Relaxed surfaces of TiC (Fm-3m)

Miller indices refer to the conventional cell with roughly a = 4.3 Å. A slab's termination, or an adsorbate's site, needn't be the most stable one. Unless it was free, the lattice is the bulk crystal's, which may come from another functional.

A (100) slab with O added as an adsorbate (C16OTi16), relaxed in RPBE with the first 16 atoms held:
33
Lattice="6.1652 0 0 0 6.1652 0 0 0 21.2392" pbc="T T F"
C 1.541 1.541 6.059
C 4.624 1.541 6.059
C 1.541 4.624 6.059
C 4.624 4.624 6.059
Ti 0 0 6.183
Ti 3.083 0 6.183
Ti 0 3.083 6.183
Ti 3.083 3.083 6.183
C 0 0 8.279
C 3.083 0 8.279
Ti 1.541 1.541 8.296
Ti 4.624 1.541 8.296
C 0 3.083 8.279
C 3.083 3.083 8.279
Ti 1.541 4.624 8.296
Ti 4.624 4.624 8.296
Ti 0.025 0 10.432
Ti 3.069 3.083 10.422
Ti 6.164 3.083 10.439
Ti 3.077 0 10.455
C 1.535 1.546 10.462
C 4.628 1.541 10.461
C 1.535 4.62 10.462
C 4.628 4.624 10.461
Ti 4.574 1.575 12.534
Ti 4.574 4.591 12.534
C 3.161 0 12.607
Ti 1.543 1.568 12.595
Ti 1.543 4.597 12.595
C 0.011 3.083 12.673
C 3.055 3.083 12.686
C 6.088 0 12.838
O 0.841 0 13.847

A (100) slab with O added as an adsorbate (C16OTi16), relaxed in RPBE with the first 16 atoms held:
33
Lattice="6.1652 0 0 0 6.1652 0 0 0 21.2392" pbc="T T F"
C 1.541 1.541 6.059
C 4.624 1.541 6.059
C 1.541 4.624 6.059
C 4.624 4.624 6.059
Ti 0 0 6.183
Ti 3.083 0 6.183
Ti 0 3.083 6.183
Ti 3.083 3.083 6.183
C 0 0 8.279
C 3.083 0 8.279
Ti 1.541 1.541 8.296
Ti 4.624 1.541 8.296
C 0 3.083 8.279
C 3.083 3.083 8.279
Ti 1.541 4.624 8.296
Ti 4.624 4.624 8.296
Ti 3.073 3.073 10.416
Ti 6.164 3.076 10.443
Ti 3.076 6.164 10.443
Ti 0.018 0.018 10.477
C 1.54 1.54 10.455
C 4.615 1.543 10.465
C 1.543 4.615 10.465
C 4.624 4.624 10.461
Ti 4.57 4.57 12.515
Ti 1.549 1.549 12.593
Ti 4.581 1.567 12.554
Ti 1.567 4.581 12.554
C 3.055 3.055 12.658
C 6.159 3.114 12.654
C 6.115 6.115 12.689
C 3.114 6.159 12.654
O 0.397 0.397 13.883
